Relaxed surfaces of Ba2TiNiO6 (R3m)

Miller indices refer to the conventional cell with roughly a = 5.7 Å, c = 27.8 Å. A slab's termination, or an adsorbate's site, needn't be the most stable one. Unless it was free, the lattice is the bulk crystal's, which may come from another functional.

A (11-20) slab with H added as an adsorbate (12 Ba, 1 H, 6 Ni, 36 O and 6 Ti atoms, net moment 1 μB), relaxed in r2SCAN with the first 16 atoms held:
61
Lattice="9.8195 0 0 3.2732 9.2671 0 0 0 24.3282" pbc="T T F"
O 10.658 5.716 6.862
O 12.344 8.331 6.869
O 5.78 1.38 7.006
O 2.398 3.287 6.998
Ti 11.422 7.177 7.813
Ba 8.249 1.26 8.012
O 9.661 8.096 8.016
O 3.224 0.959 8.137
O 10.101 3.258 8.144
Ba 4.749 3.59 8.081
Ni 11.438 4.602 8.077
O 3.049 5.796 8.086
Ti 5.09 0.265 8.151
Ni 1.764 2.16 8.242
Ba 8.393 5.688 8.235
Ba 4.8 7.98 8.159
O 0.843 0.994 9.428
O 2.404 3.36 9.402
O 10.668 5.695 9.374
O 7.292 3.483 9.527
O 7.29 7.996 9.495
O 12.225 8.118 9.541
O 5.765 5.719 9.628
O 5.728 0.989 9.676
O 8.193 1.098 10.925
Ba 3.209 1.175 10.891
Ni 6.581 2.126 10.885
O 5.125 3.32 10.874
Ba 9.794 3.471 10.889
Ni 6.53 4.555 10.882
Ba 3.162 5.7 10.907
O 7.998 5.709 10.928
Ti 6.506 7.09 10.895
Ba 9.853 7.874 10.884
O 4.846 8.023 10.938
Ti 12.947 9.194 10.918
O 7.265 3.357 12.138
O 5.785 5.66 12.24
O 12.189 8.105 12.293
O 0.816 0.959 12.443
O 5.674 1.039 12.386
O 2.386 3.306 12.444
O 7.31 7.996 12.449
O 10.656 5.663 12.475
Ti 4.93 0.053 13.592
Ni 1.738 2.115 13.617
Ba 4.752 3.536 13.649
Ba 8.37 5.587 13.576
Ba 8.198 1.209 13.74
O 10.087 3.218 13.703
Ba 4.749 7.92 13.675
O 3.173 0.889 13.793
Ni 1.613 4.558 13.763
O 3.04 5.754 13.752
O 9.614 8.048 13.857
Ti 11.391 7.124 14.021
O 2.401 3.25 14.842
O 5.72 1.307 15.027
O 10.648 5.667 14.984
O 12.289 8.3 14.965
H 5.519 1.13 15.95

A (11-20) slab with H added as an adsorbate (12 Ba, 1 H, 6 Ni, 36 O and 6 Ti atoms, net moment 1 μB), relaxed in r2SCAN with the first 16 atoms held:
61
Lattice="9.8195 0 0 3.2732 9.2671 0 0 0 24.3282" pbc="T T F"
O 10.658 5.716 6.862
O 12.344 8.331 6.869
O 5.78 1.38 7.006
O 2.398 3.287 6.998
Ti 11.422 7.177 7.813
Ba 8.249 1.26 8.012
O 9.661 8.096 8.016
O 3.224 0.959 8.137
O 10.101 3.258 8.144
Ba 4.749 3.59 8.081
Ni 11.438 4.602 8.077
O 3.049 5.796 8.086
Ti 5.09 0.265 8.151
Ni 1.764 2.16 8.242
Ba 8.393 5.688 8.235
Ba 4.8 7.98 8.159
O 0.841 0.994 9.409
O 2.412 3.361 9.393
O 10.655 5.691 9.367
O 7.303 7.975 9.475
O 12.203 8.138 9.53
O 5.799 5.66 9.626
O 5.758 1.013 9.656
O 7.245 3.318 9.688
Ba 3.186 1.196 10.913
Ni 6.564 2.116 10.926
O 5.122 3.294 10.906
Ba 9.845 3.452 10.928
Ni 6.517 4.543 10.929
Ba 3.151 5.668 10.909
O 7.987 5.677 10.946
Ti 6.526 7.122 10.919
Ba 9.865 7.862 10.891
O 4.841 7.997 10.897
Ti 12.956 9.171 10.948
O 8.177 1.108 10.966
O 5.703 1.029 12.198
O 7.222 3.317 12.182
O 5.785 5.654 12.231
O 12.222 8.056 12.265
O 0.829 0.915 12.41
O 2.43 3.37 12.408
O 7.243 8.062 12.419
O 10.668 5.661 12.457
Ti 5.141 0.097 13.63
Ba 8.416 5.569 13.613
Ni 1.636 2.079 13.665
O 10.009 3.269 13.69
Ba 4.723 3.571 13.692
Ni 1.618 4.52 13.734
Ba 4.756 7.863 13.679
Ba 8.241 1.213 13.834
O 3.07 5.729 13.752
O 9.695 8.044 13.757
Ti 11.447 7.067 14.014
O 3.111 0.814 14.104
O 5.629 1.249 14.855
H 3.348 1.258 14.933
O 2.336 3.219 14.868
O 12.33 8.275 14.947
O 10.654 5.671 14.973

A (11-20) slab with H added as an adsorbate (12 Ba, 1 H, 6 Ni, 36 O and 6 Ti atoms, net moment 1 μB), relaxed in r2SCAN with the first 16 atoms held:
61
Lattice="9.8195 0 0 3.2732 9.2671 0 0 0 24.3282" pbc="T T F"
O 10.658 5.716 6.862
O 12.344 8.331 6.869
O 5.78 1.38 7.006
O 2.398 3.287 6.998
Ti 11.422 7.177 7.813
Ba 8.249 1.26 8.012
O 9.661 8.096 8.016
O 3.224 0.959 8.137
O 10.101 3.258 8.144
Ba 4.749 3.59 8.081
Ni 11.438 4.602 8.077
O 3.049 5.796 8.086
Ti 5.09 0.265 8.151
Ni 1.764 2.16 8.242
Ba 8.393 5.688 8.235
Ba 4.8 7.98 8.159
O 0.841 0.997 9.434
O 2.406 3.36 9.395
O 10.667 5.697 9.37
O 7.296 7.974 9.425
O 12.224 8.148 9.544
O 5.776 5.65 9.602
O 5.763 1.016 9.654
O 7.238 3.325 9.661
O 8.212 1.139 10.926
Ni 6.58 2.124 10.917
O 5.127 3.285 10.913
Ba 9.857 3.503 10.938
Ni 6.512 4.543 10.905
Ba 3.168 5.724 10.922
O 7.988 5.662 10.897
Ti 6.539 7.121 10.892
Ba 9.851 7.92 10.902
O 4.841 8.019 10.912
Ti 13.002 9.249 10.89
Ba 3.245 1.207 10.952
O 5.784 1.011 12.189
O 7.241 3.336 12.158
O 5.786 5.661 12.21
O 7.32 7.967 12.341
O 12.185 8.111 12.306
O 0.851 0.969 12.382
O 2.414 3.515 12.401
O 10.624 5.729 12.528
Ni 1.752 2.102 13.648
Ba 8.341 5.69 13.551
Ti 5.116 0.277 13.712
O 3.279 0.917 13.736
O 10.079 3.264 13.708
Ba 4.716 3.59 13.738
Ni 1.629 4.551 13.74
Ba 4.85 8.009 13.652
Ba 8.281 1.317 13.802
O 3.03 5.809 13.806
Ti 11.476 7.249 13.901
O 9.659 8.061 13.859
O 5.83 1.402 14.834
O 2.39 3.293 14.862
O 12.36 8.33 14.947
O 10.637 5.638 15.08
H 11.104 5.385 15.884

A (11-20) slab with H added as an adsorbate (12 Ba, 1 H, 6 Ni, 36 O and 6 Ti atoms, net moment 1 μB), relaxed in r2SCAN with the first 16 atoms held:
61
Lattice="9.8195 0 0 3.2732 9.2671 0 0 0 24.3282" pbc="T T F"
O 10.658 5.716 6.862
O 12.344 8.331 6.869
O 5.78 1.38 7.006
O 2.398 3.287 6.998
Ti 11.422 7.177 7.813
Ba 8.249 1.26 8.012
O 9.661 8.096 8.016
O 3.224 0.959 8.137
O 10.101 3.258 8.144
Ba 4.749 3.59 8.081
Ni 11.438 4.602 8.077
O 3.049 5.796 8.086
Ti 5.09 0.265 8.151
Ni 1.764 2.16 8.242
Ba 8.393 5.688 8.235
Ba 4.8 7.98 8.159
O 0.84 0.998 9.427
O 2.406 3.361 9.394
O 10.664 5.697 9.37
O 7.301 7.979 9.444
O 12.216 8.142 9.544
O 5.79 5.659 9.602
O 5.762 1.018 9.652
O 7.248 3.327 9.661
O 8.198 1.135 10.923
Ba 3.221 1.201 10.941
Ni 6.575 2.128 10.91
O 5.129 3.297 10.896
Ba 9.856 3.471 10.932
Ni 6.522 4.548 10.903
Ba 3.17 5.702 10.914
O 7.997 5.668 10.911
Ti 6.541 7.124 10.907
Ba 9.846 7.916 10.917
O 4.84 8.029 10.919
Ti 12.962 9.191 10.906
O 5.746 1.034 12.183
O 7.236 3.334 12.16
O 5.788 5.658 12.206
O 12.204 8.135 12.295
O 0.842 0.996 12.442
O 2.464 3.468 12.441
O 7.311 7.972 12.363
O 10.662 5.665 12.455
Ni 1.722 2.09 13.644
Ba 8.387 5.691 13.593
Ti 5.078 0.272 13.691
O 3.226 0.916 13.731
O 10.096 3.266 13.733
Ba 4.772 3.592 13.67
Ni 1.63 4.605 13.713
O 3.047 5.819 13.732
Ba 4.804 7.979 13.663
Ba 8.244 1.262 13.792
O 9.658 8.097 13.819
Ti 11.423 7.189 14.029
O 5.779 1.397 14.825
O 2.418 3.324 14.972
O 10.658 5.708 14.962
O 12.34 8.333 14.984
H 1.819 3.43 15.721

A (11-20) slab (12 Ba, 6 Ni, 36 O and 6 Ti atoms), relaxed in r2SCAN with the first 16 atoms held:
60
Lattice="9.8195 0 0 3.2732 9.2671 0 0 0 24.3282" pbc="T T F"
O 10.658 5.716 6.862
O 12.344 8.331 6.869
O 5.78 1.38 7.006
O 2.398 3.287 6.998
Ti 11.422 7.177 7.813
Ba 8.249 1.26 8.012
O 9.661 8.096 8.016
O 3.224 0.959 8.137
O 10.101 3.258 8.144
Ba 4.749 3.59 8.081
Ni 11.438 4.602 8.077
O 3.049 5.796 8.086
Ti 5.09 0.265 8.151
Ni 1.764 2.16 8.242
Ba 8.393 5.688 8.235
Ba 4.8 7.98 8.159
O 0.841 0.996 9.416
O 2.407 3.361 9.398
O 10.662 5.693 9.371
O 7.3 7.974 9.452
O 12.218 8.134 9.541
O 5.777 5.656 9.614
O 5.757 1.02 9.651
O 7.234 3.328 9.666
O 8.194 1.134 10.916
Ba 3.231 1.165 10.916
Ni 6.57 2.125 10.915
O 5.117 3.292 10.915
Ba 9.824 3.479 10.916
Ni 6.509 4.544 10.916
Ba 3.167 5.719 10.917
O 7.986 5.663 10.916
Ti 6.537 7.115 10.915
Ba 9.852 7.905 10.915
O 4.84 8.021 10.916
Ti 12.965 9.2 10.916
O 5.756 1.02 12.18
O 7.233 3.328 12.165
O 5.777 5.656 12.217
O 12.218 8.134 12.29
O 0.84 0.996 12.416
O 2.407 3.361 12.434
O 7.301 7.974 12.379
O 10.663 5.693 12.461
Ni 1.763 2.161 13.589
Ba 8.392 5.689 13.598
Ti 5.09 0.265 13.68
O 3.222 0.959 13.694
O 10.1 3.259 13.688
O 3.049 5.796 13.745
Ba 4.8 7.979 13.673
Ba 8.248 1.259 13.82
Ba 4.75 3.589 13.751
Ni 11.438 4.602 13.754
O 9.663 8.098 13.815
Ti 11.422 7.178 14.018
O 5.779 1.381 14.824
O 2.397 3.287 14.833
O 10.658 5.716 14.969
O 12.344 8.33 14.964
